Relaxed structures from a DFT study of H at the (20-21)[1-210] symmetric tilt grain boundary in hcp Ru

They can include metastable forms and reference structures, such as a clean host or a free molecule. Learned potentials proposed many of the starting structures, and made any amorphous part.

A periodic cell (HRu131), relaxed in r2SCAN with the first 18 atoms held:
132
Lattice="8.1123 0 0 -4.0562 8.8405 0 0 0 25.0707" pbc="T T T"
Ru 1.352 1.648 0
Ru 4.056 1.648 0
Ru 6.76 1.648 0
Ru -1.352 8.221 0
Ru 1.352 8.221 0
Ru 4.056 8.221 0
Ru -1.352 4.112 1.175
Ru 1.352 4.112 1.175
Ru 4.056 4.112 1.175
Ru -2.704 6.351 1.331
Ru 0 6.351 1.331
Ru 2.704 6.351 1.331
Ru -2.704 6.351 23.74
Ru 0 6.351 23.74
Ru 2.704 6.351 23.74
Ru -1.352 4.112 23.895
Ru 1.352 4.112 23.895
Ru 4.056 4.112 23.895
Ru 1.349 0.005 2.208
Ru 4.054 0.006 2.209
Ru 6.758 0.006 2.208
Ru 0 2.25 2.373
Ru 2.704 2.251 2.376
Ru 5.409 2.251 2.377
Ru -0.001 4.717 3.394
Ru 2.704 4.718 3.397
Ru 5.407 4.718 3.397
Ru -1.352 6.999 3.526
Ru 1.352 6.999 3.525
Ru 4.056 6.999 3.526
Ru -0.002 0.62 4.493
Ru 2.703 0.62 4.494
Ru 5.405 0.621 4.493
Ru 1.357 2.871 4.673
Ru 4.057 2.871 4.675
Ru 6.757 2.87 4.673
Ru -1.353 5.361 5.625
Ru 1.348 5.361 5.625
Ru 4.053 5.357 5.633
Ru -2.701 7.621 5.813
Ru 0.001 7.616 5.817
Ru 2.704 7.621 5.813
Ru 1.351 1.24 6.743
Ru 6.758 1.239 6.745
Ru 4.054 1.237 6.751
Ru 0.002 3.498 6.929
Ru 2.692 3.507 6.954
Ru 5.424 3.507 6.953
Ru -2.704 5.993 7.883
Ru -0.001 5.98 7.898
Ru 2.702 5.994 7.883
Ru -1.351 8.233 8.08
Ru 1.353 8.233 8.079
Ru 4.058 8.238 8.059
Ru -0.002 1.876 9.029
Ru 2.702 1.864 9.039
Ru 5.407 1.864 9.039
Ru -1.344 4.149 9.168
Ru 1.346 4.149 9.167
Ru 4.057 4.139 9.161
Ru -1.332 6.602 10.206
Ru 1.329 6.601 10.205
Ru 4.055 6.631 10.152
Ru 1.359 0.008 10.339
Ru 4.057 0.004 10.347
Ru 6.756 0.006 10.339
Ru 1.336 2.523 11.239
Ru 4.053 2.498 11.217
Ru 6.77 2.519 11.237
Ru 2.725 4.758 11.353
Ru 5.389 4.757 11.353
H -0.007 3.67 11.781
Ru 0 0.606 12.536
Ru 2.694 0.632 12.534
Ru 5.418 0.632 12.535
Ru -2.705 7.194 12.53
Ru -0.002 7.175 12.505
Ru 2.7 7.195 12.53
Ru 0.001 4.662 13.469
Ru 2.734 4.705 13.692
Ru 5.378 4.705 13.693
Ru 1.359 2.458 13.876
Ru 4.054 2.468 13.873
Ru 6.75 2.459 13.875
Ru -2.697 8.801 14.736
Ru 0 8.815 14.72
Ru 2.698 8.801 14.735
Ru -1.333 6.553 14.84
Ru 1.332 6.554 14.84
Ru 4.055 6.562 14.895
Ru -1.338 4.121 15.865
Ru 1.337 4.12 15.866
Ru 4.056 4.11 15.922
Ru -0.001 1.829 16.044
Ru 5.41 1.836 16.05
Ru 2.701 1.836 16.05
Ru -1.35 8.208 16.995
Ru 1.35 8.209 16.995
Ru 4.057 8.205 17.006
Ru -2.698 5.959 17.175
Ru -0.001 5.957 17.169
Ru 2.695 5.96 17.175
Ru 0.001 3.474 18.133
Ru 2.698 3.478 18.132
Ru 5.416 3.478 18.133
Ru 1.35 1.214 18.327
Ru 4.055 1.214 18.329
Ru 6.758 1.214 18.327
Ru -2.701 7.598 19.255
Ru 0.001 7.598 19.255
Ru 2.703 7.599 19.255
Ru -1.352 5.34 19.44
Ru 1.348 5.341 19.44
Ru 4.054 5.34 19.436
Ru 1.352 2.856 20.398
Ru 4.057 2.855 20.399
Ru 6.762 2.855 20.397
Ru -0.001 0.602 20.58
Ru 2.703 0.604 20.579
Ru 5.407 0.604 20.579
Ru -1.353 6.987 21.545
Ru 1.351 6.988 21.544
Ru 4.056 6.986 21.543
Ru -0.001 4.708 21.675
Ru 2.703 4.708 21.674
Ru 5.408 4.708 21.673
Ru -0.001 2.244 22.699
Ru 2.703 2.246 22.696
Ru 5.408 2.245 22.696
Ru 1.35 0 22.86
Ru 4.054 0 22.861
Ru 6.758 0 22.861

A slab (HRu132), relaxed in r2SCAN with the first 18 atoms held:
133
Lattice="8.1123 0 0 -4.0562 8.8405 0 0 0 36.81" pbc="T T F"
Ru -2.703 6.355 17.641
Ru 0.001 6.355 17.641
Ru 2.705 6.355 17.641
Ru -1.351 4.115 17.792
Ru 1.353 4.115 17.792
Ru 4.057 4.115 17.792
Ru 1.353 1.653 18.969
Ru 4.057 1.653 18.969
Ru 6.761 1.653 18.969
Ru -1.351 8.226 18.97
Ru 1.353 8.226 18.97
Ru 4.057 8.226 18.97
Ru -1.351 4.113 20.148
Ru 1.353 4.113 20.148
Ru 4.057 4.113 20.148
Ru -2.703 6.352 20.296
Ru 0.001 6.352 20.296
Ru 2.705 6.352 20.296
Ru 0.002 0.584 6.503
Ru 2.706 0.584 6.503
Ru 5.411 0.584 6.503
Ru -2.704 7.211 6.695
Ru 0 7.211 6.695
Ru 2.704 7.211 6.695
Ru 0.004 4.703 7.569
Ru 2.708 4.703 7.569
Ru 5.412 4.703 7.569
Ru 1.357 2.481 7.722
Ru 4.061 2.481 7.722
Ru 6.765 2.481 7.722
Ru -2.702 8.814 8.641
Ru 0.002 8.814 8.641
Ru 2.706 8.814 8.641
Ru -1.352 6.573 8.839
Ru 1.352 6.573 8.839
Ru 4.056 6.573 8.839
Ru -1.35 4.125 9.764
Ru 1.354 4.125 9.764
Ru 4.058 4.125 9.764
Ru 0.002 1.855 9.947
Ru 2.706 1.855 9.947
Ru 5.41 1.855 9.947
Ru -1.35 8.217 10.925
Ru 1.354 8.217 10.925
Ru 4.059 8.217 10.925
Ru -2.702 5.952 11.106
Ru 0.002 5.952 11.106
Ru 2.706 5.952 11.107
Ru 0.003 3.481 12.049
Ru 2.707 3.481 12.049
Ru 5.411 3.481 12.049
Ru 1.352 1.227 12.229
Ru 4.056 1.227 12.229
Ru 6.761 1.227 12.229
Ru -2.702 7.606 13.177
Ru 0.002 7.606 13.177
Ru 2.706 7.606 13.177
Ru -1.353 5.345 13.357
Ru 1.351 5.345 13.357
Ru 4.055 5.345 13.357
Ru 1.354 2.861 14.299
Ru 4.058 2.861 14.299
Ru 6.762 2.861 14.299
Ru 0.001 0.611 14.487
Ru 2.705 0.611 14.487
Ru 5.409 0.611 14.487
Ru -1.352 6.994 15.449
Ru 1.353 6.994 15.449
Ru 4.057 6.994 15.449
Ru 0.001 4.711 15.584
Ru 2.705 4.711 15.584
Ru 5.409 4.71 15.584
Ru 0.001 2.249 16.599
Ru 2.705 2.249 16.599
Ru 5.409 2.249 16.599
Ru 1.351 0.005 16.762
Ru 4.056 0.005 16.762
Ru 6.76 0.005 16.762
Ru 1.351 0.005 21.172
Ru 4.056 0.005 21.171
Ru 6.76 0.005 21.17
Ru 0.001 2.249 21.342
Ru 2.704 2.249 21.342
Ru 5.409 2.25 21.344
Ru 0.001 4.719 22.356
Ru 2.705 4.718 22.356
Ru 5.409 4.72 22.357
Ru -1.351 6.997 22.491
Ru 1.353 6.998 22.491
Ru 4.057 6.997 22.491
Ru 0 0.611 23.451
Ru 2.705 0.612 23.451
Ru 5.409 0.612 23.453
Ru 1.354 2.864 23.625
Ru 4.059 2.864 23.625
Ru 6.762 2.864 23.625
Ru -1.352 5.351 24.587
Ru 1.352 5.352 24.586
Ru 4.055 5.351 24.587
Ru -2.702 7.605 24.767
Ru 0.002 7.605 24.768
Ru 2.707 7.605 24.769
Ru 1.353 1.233 25.695
Ru 4.057 1.232 25.692
Ru 6.761 1.232 25.692
Ru 0.004 3.495 25.884
Ru 2.704 3.495 25.884
Ru 5.41 3.492 25.881
Ru -2.702 5.975 26.865
Ru 0.003 5.969 26.869
Ru 2.704 5.969 26.869
Ru -1.349 8.247 27.043
Ru 1.355 8.247 27.047
Ru 4.058 8.247 27.043
Ru 0.001 1.855 27.966
Ru 2.704 1.855 27.966
Ru 5.408 1.863 27.975
Ru -1.356 4.1 28.158
Ru 1.354 4.099 28.184
Ru 4.063 4.1 28.157
Ru -1.35 6.598 29.088
Ru 1.356 6.604 29.092
Ru 4.062 6.597 29.089
Ru -2.7 8.832 29.232
Ru 0.001 8.827 29.238
Ru 2.713 8.826 29.237
Ru 1.352 2.472 30.126
Ru 4.069 2.491 30.103
Ru 6.748 2.49 30.104
Ru -0.003 4.723 30.328
Ru 2.711 4.722 30.329
Ru 5.411 4.702 30.301
H 1.353 3.984 31.393

A slab (HRu132), relaxed in r2SCAN with the first 18 atoms held:
133
Lattice="8.1123 0 0 -4.0562 8.8405 0 0 0 36.81" pbc="T T F"
Ru -2.703 6.355 17.641
Ru 0.001 6.355 17.641
Ru 2.705 6.355 17.641
Ru -1.351 4.115 17.792
Ru 1.353 4.115 17.792
Ru 4.057 4.115 17.792
Ru 1.353 1.653 18.969
Ru 4.057 1.653 18.969
Ru 6.761 1.653 18.969
Ru -1.351 8.226 18.97
Ru 1.353 8.226 18.97
Ru 4.057 8.226 18.97
Ru -1.351 4.113 20.148
Ru 1.353 4.113 20.148
Ru 4.057 4.113 20.148
Ru -2.703 6.352 20.296
Ru 0.001 6.352 20.296
Ru 2.705 6.352 20.296
H 6.763 0.846 5.288
Ru -0.014 0.59 6.462
Ru 2.704 0.608 6.505
Ru 5.423 0.59 6.463
Ru -2.699 7.235 6.702
Ru -0.009 7.234 6.702
Ru 2.703 7.202 6.688
Ru 0.006 4.716 7.568
Ru 2.706 4.709 7.575
Ru 5.407 4.717 7.568
Ru 1.347 2.483 7.718
Ru 4.064 2.484 7.719
Ru 6.762 2.501 7.722
Ru 2.705 8.829 8.617
Ru -2.688 8.82 8.664
Ru -0.014 8.82 8.662
Ru -1.353 6.58 8.837
Ru 1.351 6.589 8.838
Ru 4.054 6.59 8.838
Ru -1.352 4.137 9.764
Ru 1.351 4.135 9.761
Ru 4.058 4.135 9.761
Ru -0.001 1.861 9.94
Ru 2.705 1.87 9.947
Ru 5.409 1.861 9.94
Ru -1.351 8.227 10.928
Ru 1.357 8.226 10.92
Ru 4.052 8.226 10.921
Ru -2.706 5.96 11.107
Ru 0.002 5.961 11.108
Ru 2.704 5.961 11.106
Ru 0.001 3.489 12.047
Ru 2.705 3.489 12.05
Ru 5.41 3.489 12.047
Ru 1.35 1.235 12.228
Ru 4.056 1.235 12.228
Ru 6.759 1.235 12.228
Ru -2.703 7.613 13.176
Ru 0 7.613 13.176
Ru 2.705 7.613 13.176
Ru -1.354 5.351 13.355
Ru 1.35 5.351 13.356
Ru 4.054 5.351 13.356
Ru 1.353 2.866 14.298
Ru 4.057 2.866 14.298
Ru 6.761 2.866 14.298
Ru 0 0.617 14.487
Ru 2.704 0.617 14.486
Ru 5.408 0.617 14.487
Ru -1.352 6.998 15.447
Ru 1.353 6.997 15.45
Ru 4.055 6.997 15.45
Ru 0 4.714 15.584
Ru 2.705 4.714 15.584
Ru 5.409 4.714 15.583
Ru 0 2.25 16.599
Ru 2.705 2.251 16.597
Ru 5.409 2.251 16.598
Ru 1.351 0.007 16.762
Ru 4.055 0.007 16.762
Ru 6.759 0.007 16.762
Ru 1.351 0.005 21.171
Ru 4.055 0.005 21.171
Ru 6.759 0.005 21.171
Ru 0 2.249 21.343
Ru 2.704 2.249 21.343
Ru 5.408 2.249 21.343
Ru 0.001 4.718 22.356
Ru 2.705 4.718 22.356
Ru 5.409 4.718 22.356
Ru -1.352 6.998 22.491
Ru 1.352 6.997 22.492
Ru 4.056 6.997 22.492
Ru -0.001 0.612 23.452
Ru 2.704 0.612 23.452
Ru 5.408 0.612 23.452
Ru 1.353 2.864 23.626
Ru 4.057 2.864 23.626
Ru 6.761 2.864 23.626
Ru -1.353 5.35 24.587
Ru 1.351 5.35 24.587
Ru 4.055 5.35 24.587
Ru -2.703 7.605 24.767
Ru 0.001 7.605 24.768
Ru 2.705 7.605 24.768
Ru 1.352 1.231 25.696
Ru 4.056 1.231 25.696
Ru 6.76 1.231 25.696
Ru 0 3.495 25.88
Ru 2.704 3.495 25.88
Ru 5.409 3.495 25.88
Ru -2.704 5.972 26.867
Ru 0 5.972 26.867
Ru 2.704 5.972 26.867
Ru -1.351 8.244 27.045
Ru 1.353 8.244 27.045
Ru 4.057 8.244 27.045
Ru -0.001 1.856 27.968
Ru 2.703 1.856 27.968
Ru 5.407 1.856 27.968
Ru -1.352 4.096 28.169
Ru 1.352 4.096 28.169
Ru 4.056 4.096 28.169
Ru -1.348 6.604 29.09
Ru 1.356 6.604 29.09
Ru 4.06 6.604 29.09
Ru -2.702 8.825 29.238
Ru 0.003 8.825 29.238
Ru 2.707 8.825 29.238
Ru 1.35 2.49 30.113
Ru 4.054 2.49 30.113
Ru 6.759 2.49 30.113
Ru 0 4.704 30.305
Ru 2.704 4.704 30.305
Ru 5.409 4.704 30.305

A slab (HRu132), relaxed in r2SCAN with the first 18 atoms held:
133
Lattice="8.1123 0 0 -4.0562 8.8405 0 0 0 36.81" pbc="T T F"
Ru -2.703 6.355 17.641
Ru 0.001 6.355 17.641
Ru 2.705 6.355 17.641
Ru -1.351 4.115 17.792
Ru 1.353 4.115 17.792
Ru 4.057 4.115 17.792
Ru 1.353 1.653 18.969
Ru 4.057 1.653 18.969
Ru 6.761 1.653 18.969
Ru -1.351 8.226 18.97
Ru 1.353 8.226 18.97
Ru 4.057 8.226 18.97
Ru -1.351 4.113 20.148
Ru 1.353 4.113 20.148
Ru 4.057 4.113 20.148
Ru -2.703 6.352 20.296
Ru 0.001 6.352 20.296
Ru 2.705 6.352 20.296
Ru 0.003 0.582 6.501
Ru 2.707 0.582 6.501
Ru 5.411 0.582 6.501
Ru -2.704 7.209 6.693
Ru 0 7.209 6.693
Ru 2.705 7.209 6.693
Ru 0.004 4.701 7.567
Ru 2.708 4.701 7.567
Ru 5.412 4.701 7.567
Ru 1.357 2.479 7.72
Ru 4.061 2.479 7.72
Ru 6.765 2.479 7.72
Ru -2.702 8.812 8.638
Ru 0.002 8.812 8.638
Ru 2.706 8.812 8.638
Ru -1.352 6.571 8.837
Ru 1.352 6.571 8.837
Ru 4.056 6.571 8.837
Ru -1.35 4.123 9.762
Ru 1.354 4.123 9.762
Ru 4.058 4.123 9.762
Ru 0.002 1.853 9.945
Ru 2.706 1.853 9.945
Ru 5.41 1.853 9.945
Ru -1.35 8.215 10.923
Ru 1.354 8.216 10.923
Ru 4.059 8.216 10.923
Ru -2.702 5.95 11.105
Ru 0.002 5.95 11.105
Ru 2.706 5.95 11.105
Ru 0.003 3.479 12.048
Ru 2.707 3.479 12.048
Ru 5.411 3.479 12.048
Ru 1.352 1.225 12.227
Ru 4.056 1.225 12.227
Ru 6.761 1.225 12.227
Ru -2.702 7.605 13.175
Ru 0.002 7.605 13.175
Ru 2.706 7.605 13.175
Ru -1.353 5.344 13.356
Ru 1.351 5.344 13.355
Ru 4.055 5.344 13.356
Ru 1.354 2.86 14.298
Ru 4.058 2.86 14.298
Ru 6.762 2.86 14.298
Ru 0.001 0.61 14.486
Ru 2.705 0.61 14.486
Ru 5.409 0.61 14.486
Ru -1.352 6.993 15.448
Ru 1.353 6.993 15.448
Ru 4.057 6.993 15.448
Ru 0.001 4.71 15.583
Ru 2.705 4.71 15.583
Ru 5.409 4.71 15.583
Ru 0.001 2.248 16.599
Ru 2.705 2.248 16.599
Ru 5.409 2.248 16.599
Ru 1.351 0.005 16.762
Ru 4.056 0.005 16.762
Ru 6.76 0.005 16.762
Ru 1.35 0.004 21.171
Ru 4.055 0.004 21.172
Ru 6.76 0.004 21.171
Ru 0 2.248 21.343
Ru 2.704 2.248 21.343
Ru 5.408 2.248 21.343
Ru 0.001 4.716 22.355
Ru 2.704 4.716 22.356
Ru 5.409 4.716 22.356
Ru -1.352 6.996 22.491
Ru 1.352 6.996 22.491
Ru 4.056 6.996 22.492
Ru -0.001 0.609 23.451
Ru 2.704 0.61 23.452
Ru 5.406 0.61 23.452
Ru 1.353 2.862 23.627
Ru 4.057 2.862 23.625
Ru 6.762 2.862 23.627
Ru -1.353 5.348 24.588
Ru 1.35 5.348 24.588
Ru 4.055 5.348 24.587
Ru -2.703 7.603 24.768
Ru 0.001 7.6 24.769
Ru 2.705 7.603 24.768
Ru 1.35 1.23 25.698
Ru 4.055 1.228 25.687
Ru 6.76 1.23 25.697
Ru 0 3.491 25.886
Ru 2.702 3.491 25.88
Ru 5.41 3.491 25.88
Ru -2.704 5.968 26.866
Ru 0 5.965 26.87
Ru 2.704 5.967 26.866
Ru -1.352 8.243 27.045
Ru 1.353 8.243 27.045
Ru 4.056 8.243 27.044
Ru -0.002 1.853 27.978
Ru 2.7 1.855 27.968
Ru 5.408 1.855 27.968
Ru -1.354 4.097 28.181
Ru 1.353 4.097 28.181
Ru 4.056 4.095 28.163
Ru -1.355 6.602 29.09
Ru 1.36 6.602 29.09
Ru 4.059 6.601 29.087
Ru -2.699 8.823 29.234
Ru 0.002 8.815 29.237
Ru 2.702 8.823 29.233
Ru 1.382 2.475 30.128
Ru 4.055 2.488 30.101
Ru 6.724 2.476 30.128
Ru 0 4.72 30.308
Ru 2.72 4.708 30.301
Ru 5.393 4.711 30.302
H -0.002 3.146 31.283

A slab (HRu132), relaxed in r2SCAN with the first 18 atoms held:
133
Lattice="8.1123 0 0 -4.0562 8.8405 0 0 0 36.81" pbc="T T F"
Ru -2.703 6.355 17.641
Ru 0.001 6.355 17.641
Ru 2.705 6.355 17.641
Ru -1.351 4.115 17.792
Ru 1.353 4.115 17.792
Ru 4.057 4.115 17.792
Ru 1.353 1.653 18.969
Ru 4.057 1.653 18.969
Ru 6.761 1.653 18.969
Ru -1.351 8.226 18.97
Ru 1.353 8.226 18.97
Ru 4.057 8.226 18.97
Ru -1.351 4.113 20.148
Ru 1.353 4.113 20.148
Ru 4.057 4.113 20.148
Ru -2.703 6.352 20.296
Ru 0.001 6.352 20.296
Ru 2.705 6.352 20.296
Ru 0.002 0.593 6.504
Ru 2.706 0.593 6.504
Ru 5.41 0.593 6.504
Ru -2.705 7.22 6.696
Ru -0.001 7.22 6.696
Ru 2.703 7.22 6.696
Ru 0.003 4.711 7.57
Ru 2.707 4.711 7.57
Ru 5.411 4.711 7.57
Ru 1.356 2.49 7.723
Ru 4.06 2.49 7.723
Ru 6.765 2.49 7.723
Ru -2.703 8.822 8.642
Ru 0.001 8.822 8.642
Ru 2.705 8.822 8.642
Ru -1.353 6.581 8.84
Ru 1.351 6.581 8.84
Ru 4.056 6.581 8.84
Ru -1.351 4.132 9.765
Ru 1.354 4.132 9.765
Ru 4.058 4.132 9.765
Ru 0.001 1.862 9.948
Ru 2.705 1.862 9.948
Ru 5.409 1.862 9.948
Ru -1.35 8.224 10.926
Ru 1.354 8.224 10.926
Ru 4.058 8.224 10.926
Ru -2.703 5.958 11.107
Ru 0.001 5.958 11.107
Ru 2.705 5.958 11.107
Ru 0.002 3.487 12.05
Ru 2.706 3.487 12.05
Ru 5.41 3.487 12.05
Ru 1.352 1.232 12.229
Ru 4.056 1.232 12.229
Ru 6.76 1.232 12.229
Ru -2.703 7.611 13.178
Ru 0.002 7.611 13.178
Ru 2.706 7.611 13.178
Ru -1.354 5.35 13.357
Ru 1.351 5.35 13.357
Ru 4.055 5.35 13.357
Ru 1.354 2.865 14.299
Ru 4.058 2.865 14.299
Ru 6.762 2.865 14.299
Ru 0 0.615 14.488
Ru 2.704 0.615 14.488
Ru 5.409 0.615 14.488
Ru -1.352 6.996 15.45
Ru 1.353 6.996 15.45
Ru 4.056 6.996 15.45
Ru 0.001 4.713 15.584
Ru 2.705 4.713 15.584
Ru 5.409 4.713 15.584
Ru 2.705 2.25 16.599
Ru 0.001 2.25 16.599
Ru 5.409 2.25 16.599
Ru 1.351 0.007 16.763
Ru 4.055 0.007 16.763
Ru 6.759 0.007 16.763
Ru 1.351 0.006 21.17
Ru 4.055 0.005 21.17
Ru 6.759 0.006 21.17
Ru 0 2.25 21.342
Ru 2.704 2.25 21.342
Ru 5.408 2.25 21.342
Ru 0.001 4.719 22.355
Ru 2.705 4.719 22.355
Ru 5.409 4.719 22.355
Ru -1.352 6.999 22.491
Ru 1.352 6.998 22.49
Ru 4.056 6.999 22.49
Ru 5.409 0.613 23.45
Ru -0.001 0.613 23.45
Ru 2.704 0.614 23.451
Ru 1.353 2.865 23.625
Ru 4.058 2.865 23.625
Ru 6.762 2.865 23.625
Ru -1.353 5.353 24.585
Ru 1.351 5.353 24.585
Ru 4.055 5.353 24.585
Ru -2.702 7.609 24.767
Ru 0.001 7.609 24.766
Ru 2.705 7.609 24.765
Ru 1.353 1.233 25.697
Ru 4.055 1.232 25.697
Ru 6.76 1.234 25.695
Ru 0.001 3.499 25.88
Ru 2.705 3.5 25.879
Ru 5.409 3.499 25.88
Ru -2.705 5.973 26.864
Ru 0.001 5.973 26.864
Ru 2.705 5.976 26.864
Ru -1.351 8.247 27.045
Ru 1.354 8.253 27.046
Ru 4.057 8.253 27.046
Ru 2.703 1.868 27.949
Ru -0.001 1.861 27.972
Ru 5.407 1.861 27.972
Ru -1.352 4.099 28.165
Ru 1.354 4.106 28.161
Ru 4.055 4.106 28.16
Ru -1.349 6.596 29.083
Ru 1.355 6.607 29.088
Ru 4.059 6.607 29.088
Ru -2.702 8.815 29.24
Ru 0.003 8.815 29.24
Ru 2.707 8.828 29.237
Ru 1.338 2.507 30.128
Ru 4.069 2.508 30.128
Ru 6.759 2.5 30.11
Ru 0.003 4.704 30.309
Ru 2.705 4.718 30.311
Ru 5.406 4.705 30.309
H 2.703 1.202 30.416
